Relaxed surfaces of ZrNbCu (P4/nmm)

Miller indices refer to the conventional cell with roughly a = 3.4 Å, c = 9.5 Å. A slab's termination, or an adsorbate's site, needn't be the most stable one. Unless it was free, the lattice is the bulk crystal's, which may come from another functional.

A (110) slab (8 Cu, 8 Nb and 8 Zr atoms), relaxed in RPBE:
24
Lattice="4.7888 0 0 0 9.4905 0 0 0 22.1833" pbc="T T F"
Zr 0 2.201 7.508
Zr 2.394 7.29 7.508
Cu 2.394 0.655 7.604
Nb 2.394 4.047 7.628
Nb 0 5.444 7.628
Cu 0 8.835 7.604
Cu 0 0.678 9.896
Zr 2.394 2.184 9.873
Nb 0 3.969 9.889
Nb 2.394 5.522 9.889
Zr 0 7.306 9.873
Cu 2.394 8.813 9.896
Cu 2.394 0.678 12.287
Zr 0 2.184 12.311
Nb 2.394 3.969 12.294
Nb 0 5.522 12.294
Zr 2.394 7.306 12.311
Cu 0 8.813 12.287
Cu 0 0.655 14.579
Nb 0 4.047 14.555
Nb 2.394 5.444 14.555
Cu 2.394 8.835 14.579
Zr 2.394 2.201 14.676
Zr 0 7.29 14.676

A (110) slab with H added as an adsorbate (16 Cu, 1 H, 16 Nb and 16 Zr atoms), relaxed in RPBE with the first 24 atoms held:
49
Lattice="-9.5777 0 0 -4.7888 -9.4905 0 0 0 22.1833" pbc="T T F"
Zr -9.578 -7.29 6.258
Zr -4.789 -7.29 6.258
Zr -7.183 -2.201 6.258
Zr -2.394 -2.201 6.258
Cu -11.972 -8.835 6.354
Cu -7.183 -8.835 6.354
Nb -11.972 -5.444 6.378
Nb -7.183 -5.444 6.378
Nb -9.578 -4.047 6.378
Nb -4.789 -4.047 6.378
Cu -9.578 -0.655 6.354
Cu -4.789 -0.655 6.354
Cu -9.578 -8.813 8.646
Cu -4.789 -8.813 8.646
Zr -11.972 -7.306 8.623
Zr -7.183 -7.306 8.623
Nb -9.578 -5.522 8.639
Nb -4.789 -5.522 8.639
Nb -7.183 -3.969 8.639
Nb -2.394 -3.969 8.639
Zr -9.578 -2.184 8.623
Zr -4.789 -2.184 8.623
Cu -7.183 -0.678 8.646
Cu -2.394 -0.678 8.646
Cu -11.975 -8.818 11.034
Cu -7.187 -8.815 11.036
Nb -7.192 -5.521 11.043
Zr -2.398 -2.172 11.045
Cu -9.58 -0.68 11.036
Cu -4.794 -0.675 11.035
Zr -9.582 -7.309 11.059
Zr -4.786 -7.315 11.059
Nb -11.971 -5.518 11.062
Nb -9.588 -3.964 11.051
Nb -4.785 -3.974 11.051
Zr -7.183 -2.186 11.063
Cu -9.565 -8.838 13.328
Cu -4.776 -8.835 13.329
Nb -9.54 -5.451 13.298
Nb -4.813 -5.462 13.303
Nb -7.201 -4.047 13.313
Cu -7.164 -0.658 13.33
Cu -2.375 -0.672 13.33
Zr -11.958 -7.284 13.435
Zr -7.173 -7.302 13.424
Nb -2.385 -4.058 13.352
Zr -9.565 -2.199 13.433
Zr -4.773 -2.209 13.415
H -3.139 -5.573 14.492

A (110) slab with H added as an adsorbate (16 Cu, 1 H, 16 Nb and 16 Zr atoms), relaxed in RPBE with the first 24 atoms held:
49
Lattice="-9.5777 0 0 -4.7888 -9.4905 0 0 0 22.1833" pbc="T T F"
Zr -9.578 -7.29 6.258
Zr -4.789 -7.29 6.258
Zr -7.183 -2.201 6.258
Zr -2.394 -2.201 6.258
Cu -11.972 -8.835 6.354
Cu -7.183 -8.835 6.354
Nb -11.972 -5.444 6.378
Nb -7.183 -5.444 6.378
Nb -9.578 -4.047 6.378
Nb -4.789 -4.047 6.378
Cu -9.578 -0.655 6.354
Cu -4.789 -0.655 6.354
Cu -9.578 -8.813 8.646
Cu -4.789 -8.813 8.646
Zr -11.972 -7.306 8.623
Zr -7.183 -7.306 8.623
Nb -9.578 -5.522 8.639
Nb -4.789 -5.522 8.639
Nb -7.183 -3.969 8.639
Nb -2.394 -3.969 8.639
Zr -9.578 -2.184 8.623
Zr -4.789 -2.184 8.623
Cu -7.183 -0.678 8.646
Cu -2.394 -0.678 8.646
Cu -11.968 -8.813 11.037
Cu -7.188 -8.813 11.037
Zr -4.789 -7.331 11.025
Nb -9.578 -3.967 11.048
Cu -9.578 -0.682 11.038
Cu -4.789 -0.657 11.006
Zr -9.578 -7.296 11.069
Nb -11.979 -5.517 11.062
Nb -7.176 -5.517 11.062
Nb -4.789 -3.978 11.06
Zr -7.18 -2.183 11.06
Zr -2.397 -2.183 11.06
Cu -9.578 -8.81 13.336
Cu -4.789 -8.817 13.318
Nb -4.789 -5.463 13.337
Nb -9.578 -5.421 13.322
Nb -7.198 -4.028 13.32
Nb -2.38 -4.028 13.32
Cu -7.188 -0.65 13.326
Cu -2.39 -0.65 13.326
Zr -11.986 -7.286 13.428
Zr -7.17 -7.286 13.428
Zr -9.578 -2.196 13.428
Zr -4.789 -2.162 13.395
H -4.789 -3.904 14.555

A (110) slab with OH added as an adsorbate (16 Cu, 1 H, 16 Nb, 1 O and 16 Zr atoms), relaxed in RPBE with the first 24 atoms held:
50
Lattice="-9.5777 0 0 -4.7888 -9.4905 0 0 0 22.1833" pbc="T T F"
Zr -9.578 -7.29 6.258
Zr -4.789 -7.29 6.258
Zr -7.183 -2.201 6.258
Zr -2.394 -2.201 6.258
Cu -11.972 -8.835 6.354
Cu -7.183 -8.835 6.354
Nb -11.972 -5.444 6.378
Nb -7.183 -5.444 6.378
Nb -9.578 -4.047 6.378
Nb -4.789 -4.047 6.378
Cu -9.578 -0.655 6.354
Cu -4.789 -0.655 6.354
Cu -9.578 -8.813 8.646
Cu -4.789 -8.813 8.646
Zr -11.972 -7.306 8.623
Zr -7.183 -7.306 8.623
Nb -9.578 -5.522 8.639
Nb -4.789 -5.522 8.639
Nb -7.183 -3.969 8.639
Nb -2.394 -3.969 8.639
Zr -9.578 -2.184 8.623
Zr -4.789 -2.184 8.623
Cu -7.183 -0.678 8.646
Cu -2.394 -0.678 8.646
Cu -11.977 -8.82 11.023
Cu -7.181 -8.817 11.033
Nb -7.192 -5.518 11.046
Nb -4.802 -3.964 11.044
Zr -2.401 -2.172 11.045
Cu -9.583 -0.68 11.027
Cu -4.798 -0.67 11.026
Zr -9.572 -7.305 11.054
Zr -4.787 -7.31 11.074
Nb -11.975 -5.517 11.091
Nb -9.593 -3.97 11.055
Zr -7.191 -2.178 11.054
Cu -9.553 -8.85 13.322
Cu -4.78 -8.862 13.316
Nb -9.506 -5.461 13.28
Nb -4.875 -5.434 13.329
Nb -7.213 -4.022 13.324
Cu -7.163 -0.677 13.333
Cu -2.374 -0.679 13.332
Zr -11.94 -7.355 13.449
Zr -7.172 -7.301 13.416
Nb -2.393 -4.025 13.37
Zr -9.577 -2.207 13.438
Zr -4.771 -2.219 13.397
O -3.118 -5.75 14.75
H -3.214 -5.671 15.712

A (110) slab with OH added as an adsorbate (16 Cu, 1 H, 16 Nb, 1 O and 16 Zr atoms), relaxed in RPBE with the first 24 atoms held:
50
Lattice="-9.5777 0 0 -4.7888 -9.4905 0 0 0 22.1833" pbc="T T F"
Zr -9.578 -7.29 6.258
Zr -4.789 -7.29 6.258
Zr -7.183 -2.201 6.258
Zr -2.394 -2.201 6.258
Cu -11.972 -8.835 6.354
Cu -7.183 -8.835 6.354
Nb -11.972 -5.444 6.378
Nb -7.183 -5.444 6.378
Nb -9.578 -4.047 6.378
Nb -4.789 -4.047 6.378
Cu -9.578 -0.655 6.354
Cu -4.789 -0.655 6.354
Cu -9.578 -8.813 8.646
Cu -4.789 -8.813 8.646
Zr -11.972 -7.306 8.623
Zr -7.183 -7.306 8.623
Nb -9.578 -5.522 8.639
Nb -4.789 -5.522 8.639
Nb -7.183 -3.969 8.639
Nb -2.394 -3.969 8.639
Zr -9.578 -2.184 8.623
Zr -4.789 -2.184 8.623
Cu -7.183 -0.678 8.646
Cu -2.394 -0.678 8.646
Cu -11.964 -8.817 11.033
Cu -7.192 -8.817 11.033
Zr -4.789 -7.335 11.02
Cu -9.578 -0.683 11.041
Cu -4.789 -0.652 10.994
Zr -9.578 -7.301 11.061
Nb -11.972 -5.513 11.06
Nb -7.184 -5.513 11.06
Nb -9.578 -3.968 11.054
Nb -4.789 -3.971 11.081
Zr -7.189 -2.185 11.068
Zr -2.389 -2.185 11.068
Cu -9.578 -8.781 13.343
Cu -4.789 -8.818 13.309
Nb -4.789 -5.521 13.325
Nb -9.578 -5.446 13.347
Nb -7.231 -4.033 13.317
Nb -2.346 -4.033 13.317
Cu -7.198 -0.641 13.33
Cu -2.379 -0.641 13.33
Zr -11.989 -7.277 13.416
Zr -7.167 -7.277 13.416
Zr -9.578 -2.216 13.431
Zr -4.789 -2.062 13.419
O -4.789 -3.779 14.748
H -4.789 -3.877 15.715

A (110) slab with OH added as an adsorbate (16 Cu, 1 H, 16 Nb, 1 O and 16 Zr atoms), relaxed in RPBE with the first 24 atoms held:
50
Lattice="-9.5777 0 0 -4.7888 -9.4905 0 0 0 22.1833" pbc="T T F"
Zr -9.578 -7.29 6.258
Zr -4.789 -7.29 6.258
Zr -7.183 -2.201 6.258
Zr -2.394 -2.201 6.258
Cu -11.972 -8.835 6.354
Cu -7.183 -8.835 6.354
Nb -11.972 -5.444 6.378
Nb -7.183 -5.444 6.378
Nb -9.578 -4.047 6.378
Nb -4.789 -4.047 6.378
Cu -9.578 -0.655 6.354
Cu -4.789 -0.655 6.354
Cu -9.578 -8.813 8.646
Cu -4.789 -8.813 8.646
Zr -11.972 -7.306 8.623
Zr -7.183 -7.306 8.623
Nb -9.578 -5.522 8.639
Nb -4.789 -5.522 8.639
Nb -7.183 -3.969 8.639
Nb -2.394 -3.969 8.639
Zr -9.578 -2.184 8.623
Zr -4.789 -2.184 8.623
Cu -7.183 -0.678 8.646
Cu -2.394 -0.678 8.646
Cu -11.971 -8.808 11.023
Cu -7.184 -8.808 11.023
Zr -4.789 -7.302 11.036
Nb -11.968 -5.509 11.038
Nb -7.187 -5.509 11.038
Cu -9.578 -0.68 11.026
Zr -9.578 -7.296 11.053
Nb -9.578 -3.956 11.052
Nb -4.789 -3.976 11.059
Zr -7.175 -2.179 11.078
Zr -2.402 -2.179 11.078
Cu -4.789 -0.677 11.055
Nb -4.789 -5.454 13.235
Cu -9.578 -8.789 13.309
Cu -4.789 -8.827 13.313
Nb -9.578 -5.429 13.315
Nb -7.214 -4.043 13.311
Nb -2.364 -4.043 13.311
Cu -7.198 -0.618 13.305
Cu -2.38 -0.618 13.305
Zr -11.986 -7.264 13.411
Zr -7.17 -7.264 13.411
Zr -9.578 -2.18 13.419
Zr -4.789 -2.097 13.765
O -4.789 -2.319 15.7
H -4.789 -2.782 16.547
